Relaxed structures from a DFT study of N on O's site in amorphous InGaZnO4

They can include metastable forms and reference structures, such as a clean host or a free molecule. Learned potentials proposed many of the starting structures, and made any amorphous part.

A periodic cell (Ga24In24NO95Zn24, charge +1), relaxed in r2SCAN:
168
Lattice="12.9211 0 0 0 12.9211 0 0 0 12.9211" pbc="T T T"
Ga 8.966 6.813 0.116
O 3.692 12.28 0.124
O 8.404 3.687 0.235
O 9.046 11.411 0.266
O 3.033 6.744 0.376
In 3.709 4.681 0.466
Ga 9.921 0.048 0.612
Zn 11.749 5.075 0.557
O 5.934 7.876 0.941
Ga 4.057 8.232 1.031
O 1.303 11.222 0.981
O 5.859 4.809 1.093
O 11.42 9.755 1.063
O 6.482 1.573 1.199
In 7.497 9.85 1.242
O 0.632 2.399 1.447
O 3.564 2.454 1.375
O 9.599 1.609 1.504
In 12.175 7.879 1.486
Ga 12.514 11.117 1.545
Ga 7.973 2.526 1.635
O 0.159 6.007 1.554
O 11.486 12.703 1.579
O 8.325 6.295 1.783
Ga 6.488 6.351 1.895
In 11.553 2.448 1.974
O 4.163 9.833 1.965
In 3.068 11.566 2.085
Ga 2.051 3.089 2.346
O 2.808 4.784 2.353
Zn 1.791 6.652 2.407
Zn 4.997 1.542 2.487
O 11.059 4.413 2.451
O 6.701 11.116 2.631
O 0.919 8.569 2.652
O 3.699 7.347 2.789
Zn 9.482 5.328 3.027
O 3.779 0.177 3.228
O 10.932 7.135 3.249
O 8.453 9.086 3.155
O 8.248 3.14 3.326
O 12.453 11.001 3.401
Zn 12.271 5.524 3.658
O 5.998 6.068 3.732
O 5.122 2.963 3.806
Zn 3.877 5.702 3.801
In 3.84 9.085 3.913
In 11.263 12.625 3.861
O 9.137 0.202 4.032
O 11.549 1.787 3.974
Ga 0.724 9.766 4.022
Ga 7.165 10.083 4.016
O 1.964 2.729 4.132
Ga 9.731 8.17 4.132
O 2.4 10.682 4.051
O 1.126 6.081 4.257
Zn 9.59 2.137 4.359
In 6.793 4.111 4.449
O 5.844 8.939 4.699
N 8.661 5.458 4.824
Ga 3.647 3.013 4.912
O 8.445 6.956 4.978
Ga 6.582 7.266 5.076
In 2.908 12.726 5.084
O 0.892 0.248 5.169
Ga 7.846 12.78 5.226
In 0.24 2.461 5.371
O 11.981 4.363 5.418
O 3.828 4.773 5.47
Ga 1.405 7.294 5.535
O 3.121 8.004 5.535
O 10.284 9.269 5.49
O 6.113 0.248 5.553
O 0.333 8.809 5.59
O 7.603 10.884 5.641
O 11.224 12.179 5.86
O 3.637 1.606 6.111
O 9.457 2.725 6.179
O 6.378 3.554 6.374
In 10.029 4.763 6.41
In 9.693 10.996 6.521
O 3.588 11.505 6.646
Ga 12.818 12.62 6.651
O 6.246 6.923 6.814
In 5.661 11.359 6.759
O 1.52 3.556 7.005
In 11.703 8.563 6.997
O 8.634 12.833 6.96
In 5.747 1.715 7.058
Zn 12.891 4.926 7.067
O 10.624 6.791 7.119
O 12.735 1.454 7.198
O 1.148 6.467 7.215
Zn 3.935 8.503 7.153
In 2.935 5.133 7.287
Zn 6.638 5.125 7.424
Ga 9.095 1.617 7.552
O 0.417 11.202 7.646
Zn 2.441 2.009 7.771
O 5.418 9.634 7.958
O 8.574 5.171 8.087
O 3.711 6.854 8.139
O 10.696 10.136 8.105
Zn 2.26 11.174 8.135
O 11.471 4.239 8.236
Zn 6.574 8.1 8.323
O 5.832 12.686 8.336
O 7.537 1.999 8.54
Ga 9.33 6.842 8.46
O 4.373 2.088 8.577
Zn 12.011 2.379 8.686
O 2.841 9.352 8.72
Zn 1.682 7.694 8.832
O 8.374 8.376 8.801
O 2.209 0.395 8.915
O 10.29 1.46 8.904
O 12.757 8.408 9.003
O 5.966 4.945 9.206
O 3.083 4.387 9.301
Zn 7.386 0.2 9.404
Zn 7.881 3.803 9.536
In 12.407 10.501 9.482
In 4.233 0.223 9.628
Zn 9.41 9.807 9.555
Ga 4.427 9.604 9.659
Ga 10.969 4.842 9.915
O 8.917 11.809 9.933
In 4.375 6.266 10.009
O 10.264 6.554 10.008
In 4.851 3.377 10.127
O 11.979 12.525 10.088
Ga 10.275 0.193 10.198
Ga 0.802 0.355 10.213
O 0.348 2.388 10.186
O 5.462 8.136 10.231
O 1.273 11.26 10.314
O 9.628 3.758 10.533
In 1.4 4.432 10.484
O 2.23 6.691 10.499
O 4.171 11.208 10.501
O 12.508 5.356 10.826
O 10.885 9.55 10.825
In 11.852 7.545 10.923
O 6.764 3.156 11.173
O 6.583 12.853 11.221
O 4.414 1.586 11.269
O 4.812 4.969 11.627
Zn 7.908 11.491 11.615
O 9.854 0.977 11.85
O 7.559 6.276 11.921
Zn 6.652 8.124 11.875
O 1.182 0.608 12.009
In 2.247 10.959 12.046
Ga 9.745 2.88 12.128
Ga 2.02 7.65 12.056
Zn 6.27 1.545 12.214
O 2.151 3.572 12.223
O 6.557 10.182 12.246
Zn 5.246 11.56 12.171
Zn 0.299 2.429 12.309
Ga 6.78 4.641 12.348
O 0.317 8.19 12.316
O 3.209 9.101 12.281
Zn 10.17 9.816 12.582
In 2.926 1.41 12.682
O 11.457 3.23 12.803
O 8.611 8.632 12.833
O 10.79 6.728 12.883

A periodic cell (Ga24In24NO95Zn24, charge +1), relaxed in HSE06:
168
Lattice="12.9211 0 0 0 12.9211 0 0 0 12.9211" pbc="T T T"
Ga 8.955 6.824 0.124
O 3.687 12.269 0.12
O 8.395 3.662 0.226
O 9.07 11.416 0.262
O 3.017 6.744 0.388
In 3.689 4.692 0.451
Ga 9.943 0.052 0.607
Zn 11.719 5.085 0.586
O 5.905 7.858 0.937
Ga 4.042 8.228 1.046
O 1.314 11.236 0.99
O 5.837 4.814 1.069
O 11.45 9.749 1.054
O 6.484 1.579 1.198
In 7.541 9.882 1.244
O 3.544 2.434 1.37
O 9.611 1.603 1.509
O 0.615 2.419 1.461
In 12.172 7.878 1.491
Ga 7.981 2.512 1.636
O 0.136 6.014 1.578
Ga 12.529 11.111 1.554
O 11.487 12.684 1.579
O 8.303 6.286 1.777
Ga 6.47 6.343 1.884
In 11.549 2.464 1.982
O 4.148 9.827 1.982
In 3.074 11.56 2.09
Ga 2.05 3.082 2.346
O 2.807 4.773 2.339
Zn 1.778 6.649 2.42
Zn 4.993 1.559 2.488
O 11.042 4.409 2.462
O 6.723 11.11 2.629
O 0.896 8.573 2.663
O 3.684 7.345 2.8
Zn 9.47 5.34 3.027
O 3.792 0.161 3.229
O 10.909 7.135 3.248
O 8.454 9.089 3.168
O 8.238 3.124 3.328
O 12.464 11.016 3.403
Zn 12.26 5.536 3.664
O 5.996 6.053 3.727
O 5.115 2.983 3.809
Zn 3.877 5.68 3.789
In 11.246 12.622 3.837
In 3.828 9.079 3.916
O 9.142 0.197 4.042
O 11.555 1.771 3.963
Ga 0.72 9.772 4.03
Ga 7.157 10.075 4.018
O 1.963 2.733 4.133
Ga 9.717 8.162 4.142
O 2.398 10.676 4.051
O 1.115 6.092 4.267
Zn 9.597 2.135 4.363
In 6.802 4.103 4.45
O 5.839 8.924 4.675
N 8.65 5.463 4.832
Ga 3.643 3.021 4.918
O 8.429 6.932 4.968
Ga 6.572 7.257 5.064
In 2.929 12.741 5.078
O 0.938 0.272 5.212
Ga 7.862 12.771 5.24
In 0.238 2.459 5.369
O 11.964 4.355 5.413
O 3.794 4.776 5.479
Ga 1.401 7.302 5.54
O 3.103 8.029 5.54
O 10.265 9.242 5.509
O 6.147 0.265 5.593
O 0.318 8.809 5.597
O 7.594 10.885 5.639
O 11.258 12.118 5.813
O 3.661 1.616 6.111
O 9.438 2.725 6.182
O 6.364 3.572 6.367
In 10.015 4.757 6.406
In 9.717 10.986 6.505
O 3.618 11.519 6.618
Ga 12.811 12.628 6.639
O 6.242 6.944 6.807
In 5.674 11.381 6.772
O 1.507 3.532 7.009
In 11.697 8.551 7.002
O 8.683 12.814 6.952
O 12.615 1.458 7.142
In 5.764 1.738 7.066
Zn 12.877 4.917 7.056
O 10.625 6.784 7.118
O 1.142 6.457 7.208
Zn 3.965 8.469 7.151
In 2.905 5.123 7.289
Zn 6.628 5.142 7.427
Ga 9.115 1.604 7.551
O 0.428 11.243 7.667
Zn 2.482 2.014 7.779
O 5.43 9.644 7.944
O 8.57 5.175 8.087
O 3.696 6.832 8.135
O 10.716 10.14 8.091
Zn 2.279 11.162 8.072
O 11.457 4.237 8.231
Zn 6.6 8.126 8.316
O 5.829 12.684 8.354
O 7.548 1.987 8.522
Ga 9.339 6.834 8.462
O 4.399 2.087 8.586
Zn 12.011 2.375 8.681
O 2.854 9.356 8.698
Zn 1.69 7.693 8.83
O 8.396 8.373 8.798
O 2.221 0.4 8.93
O 10.276 1.467 8.927
O 12.763 8.418 8.995
O 5.943 4.95 9.2
O 3.06 4.368 9.29
Zn 7.385 0.199 9.412
Zn 7.891 3.792 9.532
Zn 9.437 9.812 9.543
In 12.427 10.504 9.478
In 4.234 0.228 9.634
Ga 4.435 9.613 9.634
Ga 10.977 4.842 9.908
O 8.924 11.812 9.945
In 4.374 6.272 9.998
O 10.283 6.555 10
In 4.84 3.391 10.126
O 11.985 12.524 10.076
Ga 10.286 0.189 10.202
Ga 0.811 0.343 10.225
O 0.349 2.387 10.178
O 5.449 8.144 10.224
O 1.26 11.263 10.361
O 9.636 3.769 10.541
In 1.398 4.407 10.481
O 2.251 6.703 10.496
O 4.183 11.207 10.485
O 12.529 5.36 10.784
O 10.904 9.546 10.818
In 11.862 7.543 10.909
O 6.75 3.177 11.164
O 6.589 12.863 11.234
O 4.408 1.592 11.263
O 4.787 4.974 11.614
Zn 7.913 11.508 11.628
O 9.874 0.979 11.853
O 7.55 6.285 11.934
Zn 6.624 8.133 11.899
O 1.186 0.633 12.013
Ga 9.754 2.883 12.127
Ga 2.021 7.642 12.055
In 2.25 10.947 12.065
Zn 6.268 1.564 12.211
O 2.149 3.574 12.222
Zn 5.248 11.555 12.157
Zn 0.3 2.434 12.321
Ga 6.774 4.648 12.344
O 0.312 8.152 12.309
O 3.19 9.098 12.309
O 6.573 10.188 12.266
Zn 10.193 9.806 12.58
In 2.934 1.4 12.675
O 11.454 3.239 12.812
O 10.775 6.727 12.885
O 8.621 8.643 12.861

A periodic cell (Ga24In24NO95Zn24, net moment 1 μB), relaxed in r2SCAN:
168
Lattice="12.9211 0 0 0 12.9211 0 0 0 12.9211" pbc="T T T"
O 3.606 12.308 0.055
Zn 11.904 5.227 0.168
Ga 8.9 6.854 0.164
O 8.34 3.688 0.274
O 9.049 11.477 0.25
In 3.736 4.698 0.476
O 2.881 6.757 0.481
Ga 9.952 0.082 0.627
O 5.974 7.877 0.635
Ga 4.145 8.177 0.801
O 1.227 11.266 0.833
O 11.416 9.744 1.027
O 5.834 4.861 1.122
O 6.458 1.525 1.159
O 3.477 2.457 1.302
In 7.44 9.784 1.283
O 0.553 2.571 1.409
O 9.594 1.652 1.501
In 12.136 7.868 1.486
Ga 12.488 11.104 1.516
O 0.032 5.931 1.575
O 11.471 12.673 1.619
Ga 7.934 2.508 1.655
O 3.661 9.684 1.686
O 8.169 6.516 1.85
In 11.489 2.653 2.025
Ga 6.267 6.471 2.007
In 2.906 11.557 2.022
Zn 4.89 1.456 2.335
Ga 2.015 3.173 2.295
Zn 1.724 6.557 2.312
O 2.854 4.849 2.393
O 4.537 7.262 2.608
O 0.949 8.463 2.622
O 10.878 4.46 2.76
O 6.092 10.051 2.852
O 8.769 9.969 2.958
O 3.746 0.097 3.135
Zn 9.494 5.748 3.088
O 10.784 7.384 3.146
O 8.094 3.037 3.387
O 12.553 10.979 3.381
O 4.874 2.749 3.747
Zn 12.301 5.387 3.654
In 4.189 9.168 3.674
In 11.256 12.589 3.847
O 11.54 1.766 3.944
Zn 3.92 5.948 3.939
O 6.246 5.872 3.924
Ga 9.805 8.728 3.88
Ga 0.834 9.707 3.971
O 2.499 10.617 4.015
O 9.139 0.224 4.057
O 1.847 2.732 4.059
O 1.083 6.059 4.195
In 6.47 3.838 4.332
Ga 7.207 9.744 4.267
Zn 9.572 2.17 4.366
O 8.128 8.188 4.655
Ga 3.464 2.984 4.911
N 8.909 5.472 4.962
In 2.927 12.685 5.019
O 0.902 0.215 5.144
O 3.327 7.65 5.094
Ga 7.437 6.633 5.206
Ga 7.849 12.744 5.244
In 0.196 2.393 5.336
O 5.478 9.429 5.332
O 3.905 4.703 5.424
O 10.593 9.508 5.351
O 6.091 0.168 5.482
O 12.082 4.299 5.463
Ga 1.542 7.25 5.455
O 0.538 8.802 5.612
O 7.743 10.885 5.648
O 11.244 12.361 5.907
O 3.563 1.559 6.082
O 9.596 2.687 6.211
O 6.456 3.434 6.327
In 10.179 4.693 6.509
In 9.763 11.064 6.505
Zn 4.708 7.988 6.557
In 5.614 11.172 6.649
O 3.556 11.603 6.667
Ga 12.887 12.614 6.666
O 6.497 6.878 6.783
O 1.654 3.556 6.923
In 11.731 8.544 6.899
In 5.687 1.606 7
O 10.534 6.852 7.048
O 8.614 12.849 6.998
Zn 0.135 4.872 7.053
O 1.293 6.445 7.153
O 0.055 1.446 7.279
In 3.072 5.099 7.275
Zn 6.707 4.989 7.43
Ga 9.081 1.627 7.562
Zn 2.283 10.742 7.743
O 0.451 11.173 7.654
Zn 2.355 1.934 7.76
O 3.908 6.881 7.962
O 8.612 5.087 8.118
O 5.522 9.61 8.063
O 10.687 10.096 8.069
O 11.575 4.3 8.209
O 5.791 12.62 8.228
Zn 6.697 8.114 8.385
O 4.36 2.061 8.537
Ga 9.418 6.731 8.546
O 7.537 1.987 8.558
Zn 12.046 2.363 8.645
Zn 1.718 7.698 8.71
O 2.772 9.297 8.845
O 10.326 1.471 8.88
O 12.75 8.366 8.923
O 8.462 8.252 8.986
O 2.145 0.52 9.118
O 5.947 4.908 9.156
Zn 7.364 0.115 9.276
O 3.124 4.417 9.288
In 12.39 10.422 9.44
Zn 9.404 9.825 9.538
In 4.199 0.168 9.552
Zn 7.983 3.753 9.586
Ga 4.426 9.538 9.595
In 4.444 6.275 9.919
O 8.926 11.813 9.929
O 10.46 6.376 9.975
O 11.956 12.494 9.953
In 4.862 3.354 10.099
Ga 11.272 4.65 10.05
Ga 10.273 0.214 10.189
O 5.53 8.095 10.208
Ga 0.813 0.017 10.293
O 12.781 3.136 10.283
O 2.271 6.676 10.41
In 1.456 4.6 10.51
O 1.134 11.119 10.532
O 4.152 11.167 10.475
O 9.723 3.736 10.559
O 10.877 9.569 10.825
In 11.804 7.608 10.935
O 6.573 12.896 11.124
O 4.396 1.575 11.234
O 6.767 3.193 11.174
O 12.589 5.553 11.164
O 4.815 5.01 11.613
Zn 7.897 11.569 11.635
Zn 6.752 8.124 11.755
O 0.985 0.881 11.888
O 9.919 1.002 11.855
O 7.653 6.218 11.863
Ga 1.992 7.586 11.988
O 3.338 8.903 11.995
In 2.385 10.733 12.047
Zn 5.224 11.669 12.104
Zn 6.261 1.564 12.157
Ga 9.697 2.904 12.172
O 2.171 3.645 12.202
Zn 0.175 2.619 12.269
O 0.344 8.224 12.305
Ga 6.762 4.685 12.374
O 6.544 10.34 12.359
In 2.826 1.456 12.563
Zn 10.119 9.858 12.592
O 8.56 8.669 12.743
O 11.349 3.361 12.894
O 10.729 6.842 12.909

A periodic cell (Ga24In24NO95Zn24, net moment 1 μB), relaxed in HSE06:
168
Lattice="12.9211 0 0 0 12.9211 0 0 0 12.9211" pbc="T T T"
Zn 11.905 5.249 0.148
O 3.6 12.298 0.052
Ga 8.888 6.863 0.171
O 9.08 11.491 0.239
O 8.328 3.661 0.258
In 3.726 4.71 0.466
O 2.879 6.762 0.484
Ga 9.978 0.089 0.62
O 5.957 7.878 0.645
Ga 4.135 8.178 0.821
O 1.236 11.266 0.848
O 11.439 9.741 1.012
O 5.814 4.87 1.097
O 6.46 1.524 1.157
O 3.463 2.437 1.3
In 7.423 9.777 1.292
O 0.546 2.579 1.417
O 9.611 1.655 1.495
In 12.114 7.867 1.499
Ga 12.496 11.098 1.525
O 0.001 5.937 1.587
O 11.48 12.664 1.62
Ga 7.942 2.492 1.651
O 3.657 9.673 1.719
O 8.154 6.497 1.845
In 11.495 2.67 2.028
Ga 6.257 6.459 2.007
In 2.912 11.544 2.027
Zn 4.885 1.456 2.34
Ga 2.018 3.163 2.292
Zn 1.7 6.553 2.303
O 2.843 4.842 2.373
O 4.544 7.255 2.625
O 0.919 8.463 2.627
O 10.869 4.441 2.799
O 6.087 10.045 2.856
O 8.753 9.963 2.956
O 3.75 0.074 3.138
Zn 9.489 5.745 3.086
O 10.756 7.394 3.134
O 8.086 3.025 3.38
O 12.546 10.983 3.385
O 4.864 2.757 3.748
Zn 12.303 5.379 3.667
In 4.186 9.166 3.69
In 11.256 12.6 3.83
O 11.554 1.764 3.935
O 6.254 5.837 3.922
Zn 3.907 5.937 3.941
Ga 9.779 8.724 3.881
Ga 0.825 9.708 3.971
O 2.489 10.609 4.014
O 9.149 0.229 4.062
O 1.846 2.742 4.061
O 1.087 6.065 4.195
In 6.472 3.811 4.333
Ga 7.196 9.747 4.269
Zn 9.582 2.178 4.365
O 8.098 8.179 4.633
Ga 3.46 2.988 4.918
N 8.911 5.482 4.984
In 2.932 12.689 5.013
O 3.32 7.658 5.094
O 0.926 0.227 5.156
Ga 7.421 6.627 5.198
Ga 7.866 12.736 5.248
In 0.2 2.389 5.331
O 5.47 9.444 5.334
O 3.884 4.704 5.437
O 10.566 9.474 5.363
O 6.117 0.169 5.506
O 12.081 4.286 5.471
Ga 1.538 7.253 5.455
O 0.519 8.794 5.609
O 7.753 10.883 5.642
O 11.267 12.322 5.874
O 3.576 1.559 6.078
O 9.588 2.691 6.216
O 6.443 3.43 6.323
In 10.181 4.688 6.515
In 9.78 11.055 6.487
Zn 4.703 7.983 6.555
In 5.615 11.18 6.648
O 3.566 11.599 6.639
Ga 12.887 12.621 6.655
O 6.492 6.876 6.776
O 1.661 3.551 6.927
In 11.722 8.535 6.903
In 5.691 1.607 7.003
O 8.651 12.834 6.983
Zn 0.14 4.863 7.05
O 1.294 6.444 7.147
O 10.549 6.841 7.064
O 0.024 1.453 7.257
In 3.061 5.102 7.283
Zn 6.709 4.984 7.437
Ga 9.1 1.609 7.557
Zn 2.287 10.759 7.73
O 0.46 11.206 7.669
Zn 2.381 1.939 7.76
O 3.893 6.878 7.962
O 8.613 5.083 8.129
O 5.548 9.622 8.059
O 10.698 10.102 8.056
O 11.573 4.304 8.21
O 5.784 12.624 8.23
Zn 6.709 8.117 8.378
O 7.559 1.971 8.549
O 4.378 2.063 8.541
Zn 12.044 2.371 8.643
Ga 9.427 6.721 8.552
Zn 1.725 7.706 8.71
O 2.79 9.306 8.817
O 10.333 1.459 8.882
O 12.753 8.382 8.916
O 8.475 8.246 8.974
O 2.159 0.519 9.118
O 5.903 4.921 9.139
Zn 7.359 0.109 9.284
O 3.1 4.413 9.287
In 12.395 10.426 9.434
Zn 9.421 9.824 9.527
In 4.206 0.181 9.558
Zn 8.012 3.722 9.586
Ga 4.436 9.553 9.57
In 4.435 6.285 9.913
O 8.928 11.818 9.94
Ga 11.285 4.652 10.049
O 10.477 6.377 9.975
O 11.966 12.489 9.963
In 4.849 3.372 10.092
Ga 10.284 0.208 10.192
O 5.514 8.103 10.206
Ga 0.824 0.01 10.287
O 12.793 3.15 10.28
O 2.277 6.684 10.417
In 1.462 4.605 10.526
O 1.133 11.115 10.541
O 4.157 11.174 10.459
O 9.743 3.733 10.567
O 10.884 9.565 10.821
In 11.805 7.613 10.932
O 6.569 12.905 11.133
O 4.388 1.588 11.227
O 6.753 3.214 11.155
O 12.597 5.558 11.156
O 4.794 5.016 11.6
Zn 7.898 11.594 11.659
Zn 6.73 8.126 11.768
O 1.008 0.889 11.871
O 9.943 1.008 11.853
O 7.643 6.225 11.873
Ga 1.993 7.594 11.992
O 3.315 8.923 12.031
In 2.375 10.745 12.056
Zn 5.221 11.663 12.091
Zn 6.259 1.584 12.151
Ga 9.713 2.905 12.179
O 2.172 3.653 12.21
Zn 0.181 2.618 12.271
O 0.336 8.198 12.298
Ga 6.754 4.689 12.365
O 6.552 10.353 12.382
In 2.835 1.452 12.559
Zn 10.121 9.853 12.598
O 8.55 8.675 12.766
O 11.356 3.373 12.903
O 10.714 6.85 12.907

A periodic cell (Ga24In24NO95Zn24, charge -1), relaxed in r2SCAN:
168
Lattice="12.9211 0 0 0 12.9211 0 0 0 12.9211" pbc="T T T"
O 3.614 12.348 0.056
Zn 11.896 5.234 0.164
Ga 8.896 6.847 0.194
O 9.1 11.471 0.226
O 8.315 3.637 0.281
In 3.722 4.719 0.475
O 2.864 6.764 0.459
Ga 10.028 0.056 0.599
O 5.968 7.895 0.629
Ga 4.124 8.196 0.791
O 1.257 11.276 0.844
O 11.423 9.729 1.036
O 6.439 1.468 1.11
O 5.818 4.889 1.099
O 3.492 2.495 1.32
In 7.407 9.733 1.281
O 9.646 1.637 1.432
O 0.563 2.588 1.441
In 12.13 7.853 1.504
Ga 12.518 11.077 1.513
Ga 7.939 2.396 1.627
O 0.031 5.928 1.57
O 3.696 9.749 1.642
O 11.524 12.655 1.616
O 8.148 6.53 1.872
In 11.493 2.681 2.041
Ga 6.237 6.484 2.015
In 2.942 11.613 2.026
Ga 2.024 3.197 2.326
Zn 1.726 6.547 2.337
Zn 4.942 1.572 2.388
O 2.86 4.872 2.403
O 4.463 7.312 2.56
O 0.964 8.465 2.615
O 10.816 4.475 2.735
O 8.755 9.878 2.935
O 6.092 10.041 2.873
O 3.776 0.165 3.139
Zn 9.382 5.681 3.183
O 10.785 7.318 3.188
O 8.061 2.689 3.389
O 12.589 10.963 3.377
Zn 12.204 5.456 3.65
In 4.186 9.185 3.657
O 5.069 2.892 3.77
O 11.588 1.769 3.946
Zn 4.02 5.959 3.948
O 6.139 5.954 3.903
Ga 9.803 8.678 3.898
In 11.35 12.587 3.863
Ga 0.872 9.705 3.971
O 2.525 10.64 3.998
O 9.216 0.111 4.072
O 1.943 2.728 4.087
O 1.01 6.067 4.188
Ga 7.212 9.716 4.278
Zn 9.614 2.078 4.373
In 6.8 3.923 4.427
O 8.152 8.198 4.747
Ga 3.616 3.031 4.876
N 8.58 5.206 4.932
In 2.941 12.742 5.011
O 0.908 0.223 5.134
O 3.309 7.664 5.075
Ga 7.422 6.631 5.211
Ga 7.867 12.727 5.226
In 0.249 2.45 5.35
O 5.463 9.42 5.343
O 10.621 9.499 5.33
O 12.018 4.315 5.44
O 3.82 4.762 5.449
Ga 1.532 7.238 5.434
O 6.109 0.149 5.476
O 0.556 8.814 5.61
O 7.749 10.87 5.642
O 11.278 12.345 5.92
O 3.588 1.606 6.069
O 9.615 2.629 6.205
O 6.323 3.446 6.38
In 10.046 4.698 6.395
Zn 4.684 7.955 6.535
In 9.781 11.052 6.477
In 5.621 11.172 6.639
O 3.566 11.634 6.645
Ga 12.912 12.623 6.675
O 6.453 6.897 6.791
In 11.739 8.525 6.891
In 5.675 1.596 6.996
O 1.553 3.575 6.967
Zn 0.019 4.927 7.047
O 10.53 6.834 7.024
O 8.617 12.821 6.996
O 1.23 6.461 7.138
O 0.068 1.448 7.275
In 2.991 5.104 7.281
Zn 6.669 4.998 7.437
Ga 9.092 1.597 7.563
Zn 2.312 10.766 7.732
O 0.479 11.181 7.661
Zn 2.354 1.968 7.764
O 3.818 6.914 7.963
O 8.578 5.084 8.124
O 5.556 9.657 8.098
O 10.701 10.088 8.054
O 11.491 4.294 8.19
O 5.781 12.63 8.223
Zn 6.698 8.127 8.364
O 4.341 2.061 8.542
Ga 9.419 6.713 8.525
O 7.558 1.972 8.565
Zn 12.037 2.389 8.607
Zn 1.747 7.719 8.681
O 10.341 1.457 8.875
O 12.762 8.365 8.916
O 2.784 9.335 8.859
O 8.467 8.243 8.969
O 2.143 0.519 9.113
O 5.893 4.959 9.154
Zn 7.37 0.094 9.26
O 3.088 4.412 9.28
In 12.409 10.416 9.434
Zn 9.413 9.816 9.52
In 4.197 0.181 9.561
Zn 8.011 3.727 9.575
Ga 4.442 9.563 9.608
In 4.409 6.298 9.913
O 8.931 11.8 9.922
O 11.971 12.48 9.944
Ga 11.253 4.64 10.037
O 10.45 6.375 9.968
In 4.848 3.379 10.08
Ga 10.287 0.196 10.172
O 5.528 8.099 10.209
Ga 0.82 0.018 10.3
O 12.766 3.143 10.267
O 2.246 6.683 10.399
In 1.434 4.603 10.507
O 4.162 11.186 10.501
O 9.719 3.726 10.587
O 1.134 11.121 10.562
O 10.88 9.564 10.818
In 11.798 7.604 10.925
O 6.759 3.213 11.144
O 6.583 12.902 11.107
O 4.389 1.6 11.231
O 12.57 5.554 11.159
O 4.785 5.013 11.602
Zn 7.911 11.585 11.647
Zn 6.759 8.078 11.742
O 9.962 0.986 11.833
O 0.997 0.899 11.888
O 7.664 6.2 11.878
Ga 1.974 7.593 11.977
O 3.33 8.903 11.979
Zn 6.253 1.58 12.121
In 2.412 10.749 12.061
Zn 5.24 11.706 12.128
Ga 9.709 2.878 12.196
O 2.145 3.651 12.207
Zn 0.18 2.629 12.274
O 0.327 8.225 12.302
Ga 6.757 4.673 12.376
O 6.551 10.374 12.382
In 2.835 1.485 12.583
Zn 10.123 9.834 12.593
O 8.551 8.655 12.727
O 11.364 3.365 12.898
O 10.722 6.847 12.918
